Relaxed structures: Fm-3m SrF2(110) on Cmc21 SrBi2Ta2O9(110)

3 cells of SrF2(110) on 1 of SrBi2Ta2O9(110), with [001] along [001]; the film is strained by +3.5% and −4.4% in the plane and +0.5% along its normal. The learned potential PET-MAD placed the film on the substrate, for up to three pairs of terminations. DFT then relaxed up to 6 Å on each side of the interface, with the rest of the substrate held and the rest of the film rigid, and the same atoms of each slab alone.

The interface (16 Bi, 54 F, 72 O, 35 Sr and 16 Ta atoms), relaxed in r2SCAN+rVV10:
193
Lattice="5.518 0 0 0 12.6828 0 0 0 53.76" pbc="T T F"
O 1.288 2.88 7.148
O 3.264 0.934 8.046
O 1.29 6.803 7.983
Bi 5.273 12.46 8
O 3.148 4.703 8.22
Ta 2.679 2.717 8.294
Sr 0.076 4.666 8.412
O 1.182 10.9 8.762
O 4.048 10.924 8.767
Ta 2.616 6.498 9.171
O 4.353 2.807 9.682
O 1.596 2.759 9.807
Bi 5.343 9.416 9.82
O 2.967 8.201 9.862
O 0.129 0.379 9.994
Bi 2.545 11.751 10.152
O 1.507 5.699 10.428
O 4.311 5.867 10.404
Ta 0.049 2.052 10.949
O 1.322 10.308 11.372
O 4.072 10.301 11.431
Sr 2.893 3.949 11.528
O 0.139 3.878 11.763
Ta 0.047 5.983 11.846
O 0.293 7.828 11.891
O 1.54 1.565 12.247
O 4.296 1.582 12.327
Bi 2.533 8.765 12.281
O 1.605 5.697 13.11
Bi 5.305 11.14 13.202
O 4.364 5.646 13.341
O 2.911 12.071 13.598
Ta 2.833 1.266 13.668
O 2.891 3.369 13.895
Sr 0.034 3.321 14.109
O 1.296 9.641 14.057
O 4.055 9.617 14.163
Ta 2.833 5.368 14.585
O 1.41 1.364 15.011
O 4.169 1.327 15.176
O 2.911 7.098 15.321
Bi 5.305 8.108 15.359
Bi 2.546 10.609 15.575
O 0.152 11.62 15.613
O 1.41 4.707 15.758
O 4.169 4.671 15.923
Ta 0.073 0.667 16.349
Sr 2.792 2.714 16.825
O 1.296 9.101 16.771
O 4.055 9.077 16.877
O 0.132 2.666 17.039
Ta 0.073 4.769 17.266
O 0.152 6.647 17.336
O 1.605 0.389 17.593
Bi 2.546 7.578 17.733
O 4.364 0.338 17.824
O 1.605 4.49 18.51
Bi 5.305 9.933 18.601
O 4.364 4.439 18.74
O 2.911 10.864 18.998
Ta 2.833 0.059 19.068
O 2.891 2.162 19.295
Sr 0.034 2.114 19.509
O 1.296 8.434 19.457
O 4.055 8.41 19.563
Ta 2.833 4.161 19.985
O 1.41 0.157 20.411
O 4.169 0.12 20.576
O 2.911 5.891 20.721
Bi 5.305 6.901 20.759
Bi 2.546 9.402 20.975
O 0.152 10.413 21.013
O 1.41 3.501 21.158
O 4.169 3.464 21.323
Ta 0.073 12.143 21.749
Sr 2.792 1.507 22.225
O 1.296 7.894 22.171
O 4.055 7.87 22.277
O 0.132 1.459 22.439
Ta 0.073 3.562 22.665
O 0.152 5.44 22.736
O 1.605 11.865 22.993
Bi 2.546 6.371 23.132
O 4.364 11.813 23.224
Bi 5.315 8.782 23.947
O 1.584 3.267 23.957
O 4.358 3.239 24.156
O 2.97 9.688 24.37
Ta 2.811 11.553 24.497
O 2.912 0.972 24.629
O 1.317 7.268 24.835
Sr 0.041 0.872 24.885
O 4.066 7.241 24.9
Ta 2.815 2.858 25.388
O 1.421 11.658 25.811
O 4.144 11.667 26.035
Bi 5.37 5.854 26.146
O 2.862 4.603 26.191
Bi 2.634 8.266 26.319
O 0.058 9.213 26.28
O 1.492 2.143 26.619
O 4.178 2.124 26.729
Ta 5.508 10.857 27.157
O 1.32 6.789 27.526
O 4.026 6.783 27.579
Sr 2.756 0.141 27.875
O 0.21 0.185 27.972
Ta 0.015 2.224 28.046
O 0.229 4.137 28.061
Bi 2.611 5.294 28.247
F 1.707 10.483 28.163
O 4.569 10.406 28.667
F 1.623 2.158 29.45
O 4.535 2.092 29.639
Sr 5.401 8.239 29.936
F 2.764 12.222 30.179
F 1.331 6.214 30.259
F 4.059 6.203 30.324
Sr 5.325 12.338 30.35
Sr 5.426 4.287 30.479
F 0.445 10.26 31.114
F 3.998 8.407 32.043
Sr 2.726 1.896 32.135
Sr 2.583 10.5 32.19
F 1.222 0.047 32.306
F 1.37 4.016 32.281
F 4.003 4.045 32.33
Sr 2.684 6.26 32.325
F 1.304 8.174 32.252
F 4.018 12.555 32.414
Sr 5.421 8.371 34.22
F 1.323 1.999 34.277
F 4.072 1.989 34.268
Sr 5.453 4.067 34.339
F 1.272 6.184 34.321
F 4.097 6.238 34.291
F 4.032 10.421 34.269
F 1.285 10.456 34.273
Sr 5.44 12.557 34.338
Sr 2.682 1.988 36.338
F 1.316 4.101 36.337
F 4.048 4.103 36.337
Sr 2.682 6.215 36.338
F 1.316 8.329 36.337
F 4.048 8.33 36.337
Sr 2.682 10.443 36.338
F 1.316 12.556 36.337
F 4.048 12.558 36.337
F 1.289 1.989 38.388
F 4.075 1.987 38.388
Sr 5.441 4.102 38.388
F 1.289 6.216 38.388
F 4.075 6.215 38.388
Sr 5.441 8.329 38.388
F 1.289 10.444 38.388
F 4.075 10.442 38.388
Sr 5.441 12.557 38.388
Sr 2.682 1.988 40.439
F 1.316 4.101 40.439
F 4.048 4.103 40.439
Sr 2.682 6.215 40.439
F 1.316 8.329 40.439
F 4.048 8.33 40.439
Sr 2.682 10.443 40.439
F 1.316 12.556 40.439
F 4.048 12.558 40.439
F 1.294 1.986 42.501
F 4.075 1.987 42.502
Sr 5.441 4.103 42.472
F 1.294 6.214 42.501
F 4.075 6.214 42.502
Sr 5.441 8.331 42.472
F 1.294 10.442 42.501
F 4.075 10.442 42.502
Sr 5.441 12.558 42.472
F 1.319 4.098 44.522
F 4.045 4.1 44.522
F 1.319 8.326 44.522
F 4.045 8.327 44.522
F 1.319 12.553 44.522
F 4.045 12.555 44.522
Sr 2.682 1.985 44.589
Sr 2.682 6.212 44.589
Sr 2.682 10.44 44.589
Sr 5.441 4.097 46.449
Sr 5.441 8.324 46.449
Sr 5.441 12.552 46.449
F 1.231 1.983 46.562
F 4.141 1.984 46.559
F 1.231 6.211 46.562
F 4.141 6.211 46.559
F 1.231 10.439 46.562
F 4.141 10.439 46.559

The strained slab of Fm-3m SrF2(110) alone (54 F and 27 Sr atoms), relaxed in r2SCAN+rVV10:
81
Lattice="5.518 0 0 0 12.6828 0 0 0 30.24" pbc="T T F"
F 1.216 1.993 6.961
F 4.116 1.993 6.964
F 1.214 6.22 6.961
F 4.116 6.22 6.963
F 1.215 10.448 6.961
F 4.115 10.448 6.962
Sr 5.424 4.106 7.062
Sr 5.423 8.334 7.062
Sr 5.424 12.561 7.062
Sr 2.664 1.993 8.926
Sr 2.664 6.221 8.926
Sr 2.664 10.448 8.926
F 1.3 4.106 8.996
F 4.029 4.107 8.996
F 1.299 8.335 8.996
F 4.028 8.334 8.995
F 1.299 12.562 8.996
F 4.03 12.562 8.996
F 1.272 1.994 11.019
F 4.056 1.994 11.019
Sr 5.423 4.109 11.043
F 1.273 6.221 11.019
F 4.056 6.222 11.019
Sr 5.423 8.336 11.043
F 1.273 10.449 11.019
F 4.056 10.449 11.019
Sr 5.423 12.564 11.043
Sr 2.664 1.995 13.071
F 1.298 4.108 13.071
F 4.03 4.11 13.071
Sr 2.664 6.223 13.071
F 1.298 8.336 13.071
F 4.03 8.337 13.071
Sr 2.664 10.45 13.071
F 1.298 12.563 13.071
F 4.03 12.565 13.071
F 1.271 1.996 15.122
F 4.057 1.994 15.122
Sr 5.423 4.109 15.122
F 1.271 6.224 15.122
F 4.057 6.222 15.122
Sr 5.423 8.336 15.122
F 4.057 10.45 15.122
F 1.271 10.451 15.122
Sr 5.423 12.564 15.122
Sr 2.664 1.995 17.173
F 1.298 4.108 17.172
F 4.03 4.11 17.172
Sr 2.664 6.223 17.173
F 1.298 8.336 17.172
F 4.03 8.337 17.172
Sr 2.664 10.45 17.173
F 1.298 12.563 17.172
F 4.03 12.565 17.172
F 1.276 1.994 19.235
F 4.057 1.994 19.235
Sr 5.423 4.11 19.205
F 1.276 6.221 19.235
F 4.057 6.221 19.235
Sr 5.423 8.338 19.205
F 1.276 10.449 19.235
F 4.057 10.449 19.235
Sr 5.423 12.565 19.205
Sr 2.664 1.992 21.322
F 1.301 4.105 21.255
F 4.027 4.107 21.256
Sr 2.664 6.219 21.322
F 1.301 8.333 21.255
F 4.027 8.335 21.256
Sr 2.664 10.447 21.322
F 1.301 12.561 21.255
F 4.027 12.562 21.256
Sr 5.423 4.104 23.182
Sr 5.423 8.332 23.182
Sr 5.423 12.559 23.182
F 1.213 1.991 23.295
F 4.123 1.991 23.292
F 1.213 6.218 23.295
F 4.123 6.219 23.292
F 1.213 10.446 23.295
F 4.123 10.446 23.292

The interface (16 Bi, 54 F, 72 O, 35 Sr and 16 Ta atoms), relaxed in r2SCAN+rVV10:
193
Lattice="5.518 0 0 0 12.6828 0 0 0 53.76" pbc="T T F"
O 4.384 2.935 7.161
O 4.402 6.857 8.136
Bi 5.144 12.446 8.064
O 2.932 0.794 8.29
O 2.576 4.728 8.315
Ta 3.066 2.692 8.38
Sr 0.105 4.697 8.43
O 3.942 10.881 8.792
O 1.067 10.964 8.804
Ta 3.025 6.511 9.27
O 1.325 2.687 9.586
O 4.146 2.891 9.869
O 2.636 8.227 9.924
Bi 5.328 9.42 9.87
O 5.325 0.382 10.065
Bi 2.518 11.798 10.16
O 1.29 5.866 10.35
O 4.091 5.793 10.627
Ta 0.131 2.049 10.984
O 1.242 10.315 11.414
O 4.011 10.302 11.46
Sr 2.751 3.953 11.565
O 0.146 3.862 11.774
Ta 0.133 6.027 11.889
O 0.121 7.863 11.992
O 1.548 1.545 12.204
Bi 2.526 8.796 12.282
O 4.291 1.6 12.404
O 1.605 5.697 13.141
Bi 5.305 11.14 13.233
O 4.364 5.646 13.372
O 2.911 12.071 13.629
Ta 2.833 1.266 13.7
O 2.891 3.369 13.926
Sr 0.034 3.321 14.14
O 1.296 9.641 14.088
O 4.055 9.617 14.194
Ta 2.833 5.368 14.617
O 1.41 1.364 15.042
O 4.169 1.327 15.207
O 2.911 7.098 15.352
Bi 5.305 8.108 15.39
Bi 2.546 10.609 15.607
O 0.152 11.62 15.644
O 1.41 4.707 15.789
O 4.169 4.671 15.954
Ta 0.073 0.667 16.38
O 1.296 9.101 16.802
Sr 2.792 2.714 16.857
O 4.055 9.077 16.909
O 0.132 2.666 17.07
Ta 0.073 4.769 17.297
O 0.152 6.647 17.367
O 1.605 0.389 17.625
Bi 2.546 7.578 17.764
O 4.364 0.338 17.855
O 1.605 4.49 18.541
Bi 5.305 9.933 18.633
O 4.364 4.439 18.772
O 2.911 10.864 19.029
Ta 2.833 0.059 19.099
O 2.891 2.162 19.326
Sr 0.034 2.114 19.54
O 1.296 8.434 19.488
O 4.055 8.41 19.594
Ta 2.833 4.161 20.016
O 1.41 0.157 20.442
O 4.169 0.12 20.607
O 2.911 5.891 20.752
Bi 5.305 6.901 20.79
Bi 2.546 9.402 21.006
O 0.152 10.413 21.044
O 1.41 3.501 21.189
O 4.169 3.464 21.354
Ta 0.073 12.143 21.78
O 1.296 7.894 22.202
Sr 2.792 1.507 22.256
O 4.055 7.87 22.308
O 0.132 1.459 22.47
Ta 0.073 3.562 22.697
O 0.152 5.44 22.767
O 1.605 11.865 23.024
Bi 2.546 6.371 23.164
O 4.364 11.813 23.255
O 1.52 3.277 24.029
Bi 5.324 8.779 23.97
O 4.295 3.213 24.151
O 2.949 9.668 24.358
Ta 2.861 11.529 24.525
O 2.766 0.965 24.668
Sr 0.06 0.849 24.926
O 4.08 7.199 24.901
O 1.323 7.31 24.876
Ta 2.867 2.848 25.421
O 1.383 11.534 25.878
O 4.09 11.706 26.013
Bi 0.02 5.864 26.138
O 2.827 4.592 26.217
O 5.235 9.218 26.308
Bi 2.803 8.282 26.355
O 4.11 2.063 26.721
O 1.427 2.191 26.704
Ta 0.103 10.834 27.18
O 1.445 6.751 27.534
O 4.154 6.815 27.566
Sr 2.817 0.102 27.914
O 0.082 0.154 27.966
Ta 0.097 2.241 28.055
O 5.324 4.129 28.078
Bi 2.847 5.322 28.261
O 1.231 10.209 28.476
F 4.123 10.581 28.539
F 4.028 1.939 29.478
O 1.071 2.188 29.677
Sr 0.09 8.354 29.976
F 2.636 12.198 30.207
F 1.446 6.296 30.279
F 4.177 6.289 30.286
Sr 0.06 12.497 30.399
Sr 0.076 4.377 30.472
F 0.174 10.394 31.29
F 4.086 8.423 32.087
Sr 2.705 2.012 32.157
F 4.1 4.093 32.248
F 1.415 8.323 32.173
Sr 2.674 10.587 32.168
F 4.13 0.078 32.322
F 1.462 4.17 32.347
Sr 2.788 6.357 32.313
F 1.366 0.072 32.425
Sr 5.485 8.484 34.191
F 4.073 10.543 34.243
F 1.33 2.108 34.277
F 4.088 2.105 34.267
Sr 5.487 4.18 34.335
F 1.332 6.322 34.289
F 4.16 6.323 34.298
F 1.34 10.54 34.267
Sr 5.461 12.649 34.333
Sr 2.717 2.097 36.328
F 1.35 4.21 36.327
F 4.083 4.211 36.327
Sr 2.717 6.324 36.328
F 1.35 8.437 36.327
F 4.083 8.439 36.327
Sr 2.717 10.552 36.328
F 1.35 12.665 36.327
F 4.083 12.666 36.327
F 1.324 2.097 38.378
F 4.109 2.096 38.378
Sr 5.476 4.21 38.378
F 1.324 6.325 38.378
F 4.109 6.323 38.378
Sr 5.476 8.438 38.378
F 1.324 10.553 38.378
F 4.109 10.551 38.378
Sr 5.476 12.666 38.378
Sr 2.717 2.097 40.429
F 1.35 4.21 40.429
F 4.083 4.211 40.429
Sr 2.717 6.324 40.429
F 1.35 8.437 40.429
F 4.083 8.439 40.429
Sr 2.717 10.552 40.429
F 1.35 12.665 40.429
F 4.083 12.666 40.429
F 1.329 2.095 42.491
F 4.109 2.095 42.492
Sr 5.476 4.212 42.462
F 1.329 6.323 42.491
F 4.109 6.323 42.492
Sr 5.476 8.439 42.462
F 1.329 10.55 42.491
F 4.109 10.551 42.492
Sr 5.476 12.667 42.462
F 1.353 4.207 44.512
F 4.08 4.208 44.512
F 1.353 8.434 44.512
F 4.08 8.436 44.512
F 1.353 12.662 44.512
F 4.08 12.664 44.512
Sr 2.717 2.093 44.579
Sr 2.717 6.321 44.579
Sr 2.717 10.549 44.579
Sr 5.476 4.205 46.438
Sr 5.476 8.433 46.438
Sr 5.476 12.661 46.438
F 4.176 2.093 46.548
F 4.176 6.32 46.548
F 4.176 10.548 46.548
F 1.265 2.092 46.552
F 1.265 6.32 46.552
F 1.265 10.547 46.552

The interface (16 Bi, 54 F, 72 O, 35 Sr and 16 Ta atoms), relaxed in r2SCAN+rVV10:
193
Lattice="5.518 0 0 0 12.6828 0 0 0 53.76" pbc="T T F"
O 4.888 2.201 6.838
Bi 0.32 9.381 7.171
O 5.447 12.064 7.681
O 3.933 5.927 7.837
O 0.869 7.466 7.975
Ta 0.062 1.148 8.112
Sr 3.056 3.654 8.079
O 0.527 4.237 8.578
O 1.656 10.076 8.57
O 4.484 9.497 8.716
Ta 5.47 5.964 8.818
O 1.774 1.57 8.952
O 4.438 1.563 9.546
Bi 2.668 8.486 9.624
Bi 5.435 10.914 10.143
O 1.587 6.089 10.28
O 4.462 5.836 10.481
Ta 2.801 1.253 10.687
O 2.883 3.492 10.732
O 2.75 12.109 10.654
Sr 0.026 3.424 11.075
O 1.299 9.51 11.126
O 3.99 9.579 11.233
Ta 2.802 5.403 11.541
O 1.363 1.459 11.96
O 4.122 1.345 12.184
O 2.995 7.088 12.445
Bi 5.258 7.982 12.459
Bi 2.546 10.609 12.591
O 0.152 11.62 12.629
O 1.41 4.707 12.774
O 4.169 4.671 12.939
Ta 0.073 0.667 13.364
Sr 2.792 2.714 13.841
O 1.296 9.101 13.787
O 4.055 9.077 13.893
O 0.132 2.666 14.055
Ta 0.073 4.769 14.281
O 0.152 6.647 14.352
O 1.605 0.389 14.609
Bi 2.546 7.578 14.748
O 4.364 0.338 14.84
O 1.605 4.49 15.526
Bi 5.305 9.933 15.617
O 4.364 4.439 15.756
O 2.911 10.864 16.014
Ta 2.833 0.059 16.084
O 2.891 2.162 16.31
Sr 0.034 2.114 16.524
O 1.296 8.434 16.472
O 4.055 8.41 16.579
Ta 2.833 4.161 17.001
O 1.41 0.157 17.427
O 4.169 0.12 17.591
O 2.911 5.891 17.737
Bi 5.305 6.901 17.774
Bi 2.546 9.402 17.991
O 0.152 10.413 18.029
O 1.41 3.501 18.174
O 4.169 3.464 18.339
Ta 0.073 12.143 18.764
Sr 2.792 1.507 19.241
O 1.296 7.894 19.186
O 4.055 7.87 19.293
O 0.132 1.459 19.455
Ta 0.073 3.562 19.681
O 0.152 5.44 19.752
O 1.605 11.865 20.009
Bi 2.546 6.371 20.148
O 4.364 11.813 20.239
O 1.605 3.283 20.926
Bi 5.305 8.726 21.017
O 4.364 3.232 21.156
O 2.911 9.657 21.413
Ta 2.833 11.535 21.484
O 2.891 0.955 21.71
Sr 0.034 0.907 21.924
O 1.296 7.227 21.872
O 4.055 7.203 21.979
Ta 2.833 2.954 22.401
O 1.41 11.633 22.826
O 4.184 11.584 23.009
Bi 5.312 5.737 23.128
O 2.945 4.647 23.183
Bi 2.508 8.337 23.314
O 0.249 9.221 23.315
O 1.344 2.29 23.534
O 4.133 2.151 23.803
Ta 0.068 10.902 24.232
O 1.258 6.722 24.476
Sr 2.789 0.198 24.693
O 4.176 6.768 24.688
O 0.172 0.119 25.033
Ta 0.063 2.397 25.075
O 5.474 4.208 25.117
O 1.71 10.392 25.287
Bi 2.691 5.458 25.492
O 4.379 10.257 25.552
O 1.817 2.22 26.066
Bi 0.174 7.889 26.249
O 2.334 7.352 26.693
O 4.588 2.035 26.811
Ta 2.78 10.288 26.955
O 3.106 12.069 27.145
Ta 2.857 2.566 27.579
Sr 0.213 12.472 27.644
O 5.169 6.539 27.791
O 2.683 4.345 27.891
O 1.208 10.133 27.949
O 3.877 9.156 28.099
Bi 3.326 7.156 28.637
O 1.934 1.527 28.732
F 4.836 12.238 29.878
F 4.673 3.546 30.447
Sr 0.53 9.963 30.409
Sr 0.545 5.582 30.489
F 4.681 7.757 30.513
F 1.821 7.869 30.547
Sr 0.634 1.56 30.745
F 1.812 3.651 30.805
F 1.754 12.012 30.78
F 4.687 10 32.45
F 4.714 5.721 32.514
F 1.96 5.783 32.54
Sr 3.303 12.046 32.545
F 4.681 1.442 32.633
Sr 3.364 3.623 32.566
Sr 3.299 7.854 32.572
F 1.938 9.9 32.556
F 2.018 1.501 32.696
F 1.946 3.639 34.615
F 4.748 3.62 34.624
Sr 0.578 5.731 34.602
F 1.928 7.842 34.627
F 4.715 7.853 34.582
Sr 0.564 9.957 34.592
F 1.942 12.043 34.601
F 4.723 12.045 34.611
Sr 0.575 1.494 34.651
F 1.964 1.499 36.654
F 4.697 1.5 36.654
Sr 3.331 3.613 36.654
F 1.964 5.726 36.654
F 4.697 5.728 36.654
Sr 3.331 7.841 36.654
F 1.964 9.954 36.654
F 4.697 9.955 36.654
Sr 3.331 12.068 36.654
Sr 0.572 1.499 38.705
F 1.938 3.614 38.705
F 4.723 3.612 38.705
Sr 0.572 5.727 38.705
F 1.938 7.842 38.705
F 4.723 7.84 38.705
Sr 0.572 9.954 38.705
F 1.938 12.069 38.705
F 4.723 12.068 38.705
F 1.964 1.499 40.756
F 4.697 1.5 40.755
Sr 3.331 3.613 40.756
F 1.964 5.726 40.756
F 4.697 5.728 40.755
Sr 3.331 7.841 40.756
F 1.964 9.954 40.756
F 4.697 9.955 40.755
Sr 3.331 12.068 40.756
Sr 0.572 1.501 42.788
F 1.943 3.612 42.818
F 4.724 3.612 42.818
Sr 0.572 5.728 42.788
F 1.943 7.839 42.818
F 4.724 7.84 42.818
Sr 0.572 9.956 42.788
F 1.943 12.067 42.818
F 4.724 12.067 42.818
F 1.968 1.496 44.839
F 4.694 1.498 44.839
F 1.968 5.723 44.839
F 4.694 5.725 44.839
F 1.968 9.951 44.839
F 4.694 9.953 44.839
Sr 3.331 3.61 44.906
Sr 3.331 7.838 44.906
Sr 3.331 12.065 44.906
Sr 0.572 1.494 46.766
Sr 0.572 5.722 46.766
Sr 0.572 9.95 46.766
F 1.88 3.609 46.879
F 4.79 3.609 46.875
F 1.88 7.836 46.879
F 4.79 7.837 46.875
F 1.88 12.064 46.879
F 4.79 12.064 46.875
